Relaxed crystal structures

MgTa3H8 (Pm-3m), relaxed in r2SCAN:
{"group": "Pm-3m", "cell": {"a": 4.532}, "sites": [["Mg", "1a", 0, 0, 0], ["Ta", "3c", 0, 0.5, 0.5], ["H", "8g", 0.2531, 0.2531, 0.2531]]}

TaCr3H8 (Pm-3m), relaxed in r2SCAN:
{"group": "Pm-3m", "cell": {"a": 4.41}, "sites": [["Ta", "1a", 0, 0, 0], ["Cr", "3c", 0, 0.5, 0.5], ["H", "8g", 0.2538, 0.2538, 0.2538]]}

TaCr3H8 (Pm-3m), no spin, relaxed in r2SCAN:
{"group": "Pm-3m", "cell": {"a": 4.176}, "sites": [["Ta", "1a", 0, 0, 0], ["Cr", "3c", 0, 0.5, 0.5], ["H", "8g", 0.2668, 0.2668, 0.2668]]}

TaW2H8 (P4/mmm), relaxed in r2SCAN:
{"group": "P4/mmm", "cell": {"a": 4.344, "c": 4.169}, "sites": [["Ta", "1c", 0.5, 0.5, 0], ["W", "2e", 0, 0.5, 0.5], ["H", "8r", 0.2231, 0.2231, 0.2438]]}

Ta2WH3 (Cccm), relaxed in r2SCAN:
{"group": "Cccm", "cell": {"a": 10.384, "b": 4.74, "c": 4.814}, "sites": [["W", "4f", 0.25, 0.75, 0], ["Ta", "8l", 0.0848, 0.2513, 0], ["H", "4a", 0, 0, 0.25], ["H", "8g", 0.3262, 0, 0.25]]}

Ta3WH4 (P2/m), relaxed in r2SCAN:
{"group": "P2/m", "cell": {"a": 3.457, "b": 4.827, "c": 4.765, "beta": 90.12}, "sites": [["W", "1a", 0, 0, 0], ["Ta", "1g", 0.5, 0, 0.5], ["Ta", "1e", 0.5, 0.5, 0], ["Ta", "1f", 0, 0.5, 0.5], ["H", "4o", 0.2401, 0.2458, 0.2451]]}

TaH (P63mc), relaxed in r2SCAN:
{"group": "P6_3mc", "cell": {"a": 2.987, "c": 5.515}, "sites": [["Ta", "2b", "1/3", "2/3", 0], ["H", "2b", "1/3", "2/3", 0.3427]]}

TaH (Cccm), relaxed in r2SCAN:
{"group": "Cccm", "cell": {"a": 3.506, "b": 4.809, "c": 9.693}, "sites": [["Ta", "4c", 0, 0, 0], ["Ta", "4b", 0, 0.5, 0.25], ["H", "8k", 0.25, 0.25, 0.124]]}
